Relaxed surfaces of CdMgO2 (I-42d)

Miller indices refer to the conventional cell with roughly a = 4.9 Å, c = 9.3 Å. A slab's termination, or an adsorbate's site, needn't be the most stable one. Unless it was free, the lattice is the bulk crystal's, which may come from another functional.

A (110) slab (8 Cd, 8 Mg and 16 O atoms), relaxed in r2SCAN:
32
Lattice="5.8162 0 0 -1.7615 5.543 0 0 0 26.681" pbc="T T F"
O 2.23 4.916 7.217
Mg 5.718 0.044 7.507
O 0.026 1.909 7.508
Cd 1.824 2.913 7.489
O -0.841 4.705 8.886
Cd 2.931 0.038 9.021
Mg 4.933 2.745 9.023
O 3.06 2.201 9.197
O 0.157 2.18 10.62
Mg 2.033 2.772 10.779
Cd -1.731 5.528 10.765
O 2.034 4.739 10.897
O 2.897 1.956 12.347
Cd -0.873 2.758 12.475
Mg 1.17 5.534 12.479
O -0.709 4.952 12.622
O 2.199 4.952 14.059
Cd 2.035 2.758 14.206
Mg -1.739 5.534 14.202
O -0.011 1.956 14.334
O -0.874 4.739 15.784
Mg -0.875 2.772 15.901
Cd 1.177 5.528 15.916
O 3.065 2.18 16.061
O 0.152 2.201 17.484
Cd 0.023 0.038 17.66
Mg 2.025 2.745 17.658
O 2.067 4.705 17.795
Mg 2.81 0.044 19.174
O 2.934 1.909 19.173
Cd 4.732 2.913 19.192
O -0.678 4.916 19.464

A (102) slab (14 Cd, 14 Mg and 28 O atoms), relaxed in r2SCAN:
56
Lattice="4.8562 0 0 0 13.5084 0 0 0 24.7831" pbc="T T F"
O 3.738 1.828 7.216
O 3.925 5.061 7.339
O 3.497 11.793 7.365
Mg 4.734 3.389 7.507
Mg 4.727 6.737 7.541
O 3.659 8.269 7.5
Cd 4.673 10.083 7.523
Cd 4.678 13.502 7.471
Cd 2.465 5.024 8.943
O 1.236 6.836 8.9
Cd 2.45 1.618 8.971
O 1.074 3.321 9.02
Mg 2.429 8.388 8.998
O 1.416 10.073 9.015
Mg 2.422 11.757 8.998
O 1.232 13.311 9.138
O 3.647 11.855 10.563
O 3.868 1.575 10.691
Mg 0.028 3.264 10.704
Cd 0.004 6.643 10.731
O 3.449 8.335 10.709
Cd 0.007 10.021 10.727
Mg 0.02 13.392 10.708
O 3.66 4.803 10.823
O 1.236 3.344 12.251
Cd 2.457 1.514 12.376
Mg 2.449 4.89 12.376
O 1.438 6.582 12.392
Mg 2.449 8.275 12.407
Cd 2.457 11.651 12.407
O 1.036 13.337 12.392
O 1.236 9.821 12.532
O 3.66 8.362 13.96
Cd 0.007 3.144 14.056
O 3.449 4.83 14.074
Cd 0.004 6.522 14.052
Mg 0.028 9.901 14.079
O 3.868 11.59 14.092
Mg 0.02 13.281 14.075
O 3.647 1.31 14.22
O 1.232 13.362 15.645
Mg 2.422 1.408 15.785
O 1.416 3.092 15.768
Mg 2.429 4.777 15.785
Cd 2.465 8.141 15.84
O 1.074 9.844 15.763
Cd 2.45 11.546 15.812
O 1.236 6.328 15.883
Mg 4.727 6.428 17.242
Cd 4.673 3.082 17.261
O 3.659 4.896 17.283
Mg 4.734 9.776 17.276
Cd 4.678 13.171 17.312
O 3.497 1.372 17.418
O 3.925 8.104 17.444
O 3.738 11.337 17.567

A (112) slab (8 Cd, 8 Mg and 16 O atoms), relaxed in r2SCAN with the first 12 atoms held:
32
Lattice="5.8162 0 0 0 6.8677 0 0 0 25.4661" pbc="T T F"
Mg 3.789 0 10.768
Mg 0.881 1.717 10.768
Cd 3.789 3.434 10.768
Cd 0.881 5.151 10.768
O 0.898 1.858 12.733
O 3.806 6.727 12.733
O 3.639 3.575 12.961
O 0.731 5.01 12.961
Cd 1.761 0 13.54
Cd 4.67 1.717 13.54
Mg 1.761 3.434 13.54
Mg 4.67 5.151 13.54
O 2.135 6.776 7.305
O 1.948 3.607 7.525
O 4.815 4.984 7.492
Cd 2.661 1.757 8.009
Mg 2.99 5.162 7.958
Cd 0.17 6.613 7.976
Mg 0.165 3.663 8.075
O 0.009 3.261 9.953
O 2.917 5.29 9.987
O 5.661 0.157 10.135
O 2.767 1.582 10.223
O 1.567 3.257 15.483
O 4.759 5.317 15.466
O 4.563 1.467 15.673
O 1.787 0.128 15.948
Mg 5.683 6.862 16.014
Mg 2.778 1.94 16.351
Cd 5.446 3.409 16.426
Cd 2.727 5.048 16.431
O 3.578 3.393 17.492

A (103) slab (16 Cd, 16 Mg and 32 O atoms), relaxed in r2SCAN with the first 22 atoms held:
64
Lattice="8.9997 0 0 2.6204 9.3523 0 0 0 24.9024" pbc="T T F"
Mg 9.397 2.41 10.807
Mg 10.707 7.086 10.807
O 2.266 2.94 11.136
O 3.576 7.616 11.136
Mg 3.587 1.517 11.465
Mg 4.897 6.193 11.465
O 5.348 2.284 11.902
O 6.658 6.96 11.902
Cd 6.777 0.623 12.122
Cd 8.087 5.299 12.122
O 8.753 1.537 12.451
O 10.063 6.214 12.451
Cd 2.277 4.405 12.78
Cd 3.587 9.081 12.78
O 3.051 0.406 13.001
O 4.361 5.082 13.001
Mg 5.466 3.512 13.438
Mg 6.777 8.188 13.438
O 7.335 4.042 13.767
O 8.645 8.718 13.767
Mg 8.656 2.618 14.095
Mg 9.966 7.294 14.095
O 10.899 9.344 7.06
Cd 0.989 1.24 7.31
O 2.68 2.457 7.698
Cd 2.347 7.397 7.709
O 4.463 7.647 7.833
Mg 4.2 1.445 8.304
Mg 5.552 6.219 8.392
O 6.015 1.879 8.527
O 7.41 6.453 8.554
Mg 7.439 0.604 8.772
Mg 8.776 5.279 9.018
O 10.597 5.901 9.119
Cd 2.868 4.048 9.277
O 9.205 1.179 9.403
Cd 4.313 8.947 9.601
O 4.817 5.056 9.768
O 3.689 0.407 9.851
Cd 6.178 3.322 10.1
Cd 7.555 7.989 10.102
O 9.625 8.654 10.288
O 8.302 3.993 10.356
O 1.381 3.479 14.582
O 2.736 7.996 14.582
Cd 2.773 1.758 14.772
Cd 4.245 6.416 14.814
O 4.762 2.648 15.044
O 6.299 7.149 15.148
Cd 6.022 0.898 15.293
O 8.128 1.43 15.454
Cd 7.453 5.277 15.629
O 9.479 6.237 15.808
Mg 1.781 4.814 15.908
Mg 0.312 0.001 16.08
O 2.167 0.358 16.241
O 3.562 5.083 16.441
Mg 6.224 8.552 16.507
Mg 4.914 3.773 16.598
O 7.883 9.23 17.086
O 6.736 3.834 17.196
Cd 9.533 7.895 17.222
Cd 7.541 1.913 17.566
O 10.958 9.315 17.827
